Relaxed structures: P4/mmm FePt(001) on Fd-3m Ge(100)

2 cells of FePt(001) on 1 of Ge(100), with [1-10] along [011]; the film is strained by +3.7% and +3.7% in the plane and −4.1% along its normal. The learned potential PET-MAD placed the film on the substrate, for up to three pairs of terminations. DFT then relaxed up to 6 Å on each side of the interface, with the rest of the substrate held and the rest of the film rigid, and the same atoms of each slab alone.

The interface (8 Fe, 16 Ge, 2 H and 8 Pt atoms), relaxed in r2SCAN+rVV10:
34
Lattice="4.0008 0 0 0 4.0008 0 0 0 50.4" pbc="T T F"
H 1.194 2.016 7.172
H 2.812 2.007 7.177
Ge 0.005 2.009 8.117
Ge 0.003 0.008 9.494
Ge 2.004 0.005 10.903
Ge 2.001 2.005 12.324
Ge 0 2 13.741
Ge 0 0 15.155
Ge 2 0 16.57
Ge 2 2 17.984
Ge 0 2 19.399
Ge 0 0 20.813
Ge 2 0 22.228
Ge 2 2 23.642
Ge 0 2 25.074
Ge 4 0 26.495
Ge 2 4 27.906
Ge 1.999 1.999 29.388
Fe 3.999 1.997 30.919
Fe 1.993 3.998 30.94
Pt 1.996 1.996 32.686
Pt 3.995 3.997 32.664
Fe 3.995 1.997 34.48
Fe 1.994 3.995 34.476
Pt 1.994 1.995 36.286
Pt 3.994 3.996 36.286
Fe 3.994 1.995 38.064
Fe 1.994 3.996 38.064
Pt 1.994 1.995 39.843
Pt 3.994 3.996 39.843
Fe 3.994 1.995 41.621
Fe 1.994 3.996 41.621
Pt 1.994 1.995 43.399
Pt 3.994 3.996 43.399

The strained slab of P4/mmm FePt(001) alone (8 Fe and 8 Pt atoms), relaxed in r2SCAN+rVV10:
16
Lattice="4.0008 0 0 0 4.0008 0 0 0 25.6" pbc="T T F"
Fe 0.118 1.988 6.575
Fe 1.855 3.988 6.575
Pt 2.006 1.988 8.268
Pt 3.968 3.988 8.268
Fe 3.988 1.988 10.098
Fe 1.986 3.988 10.098
Pt 1.987 1.988 11.911
Pt 3.987 3.988 11.911
Fe 3.987 1.988 13.689
Fe 1.987 3.988 13.689
Pt 1.987 1.988 15.468
Pt 3.987 3.988 15.468
Fe 3.987 1.988 17.246
Fe 1.987 3.988 17.246
Pt 1.987 1.988 19.024
Pt 3.987 3.988 19.024

The interface (8 Fe, 16 Ge, 2 H and 8 Pt atoms), relaxed in r2SCAN+rVV10:
34
Lattice="4.0008 0 0 0 4.0008 0 0 0 50.4" pbc="T T F"
H 1.194 2.016 7.05
H 2.812 2.007 7.056
Ge 0.005 2.009 7.995
Ge 0.003 0.008 9.372
Ge 2.004 0.005 10.781
Ge 2.001 2.005 12.202
Ge 0 2 13.619
Ge 0 0 15.033
Ge 2 0 16.448
Ge 2 2 17.862
Ge 0 2 19.277
Ge 0 0 20.691
Ge 2 0 22.106
Ge 2 2 23.52
Ge 0 2 24.945
Ge 3.999 0 26.365
Ge 1.998 4 27.785
Ge 2.003 1.999 29.268
Pt 0.001 1.999 30.83
Pt 2.001 3.998 30.88
Fe 0 0.004 32.6
Fe 2.001 1.993 32.647
Pt 4 2 34.403
Pt 1.999 3.999 34.416
Fe 1.999 1.998 36.192
Fe 4 3.999 36.192
Pt 4 1.998 37.971
Pt 1.999 3.999 37.971
Fe 1.999 1.998 39.749
Fe 4 3.999 39.749
Pt 4 1.998 41.527
Pt 1.999 3.999 41.527
Fe 1.999 1.998 43.306
Fe 4 3.999 43.306

The strained slab of P4/mmm FePt(001) alone (8 Fe and 8 Pt atoms), relaxed in r2SCAN+rVV10:
16
Lattice="4.0008 0 0 0 4.0008 0 0 0 25.6" pbc="T T F"
Pt 3.99 1.99 6.707
Pt 1.99 3.99 6.707
Fe 1.99 1.99 8.312
Fe 3.99 3.99 8.312
Pt 3.991 1.99 10.141
Pt 1.99 3.99 10.141
Fe 1.99 1.99 11.911
Fe 3.99 3.99 11.911
Pt 3.99 1.99 13.689
Pt 1.99 3.99 13.689
Fe 1.99 1.99 15.468
Fe 3.99 3.99 15.468
Pt 3.99 1.99 17.246
Pt 1.99 3.99 17.246
Fe 1.99 1.99 19.024
Fe 3.99 3.99 19.024
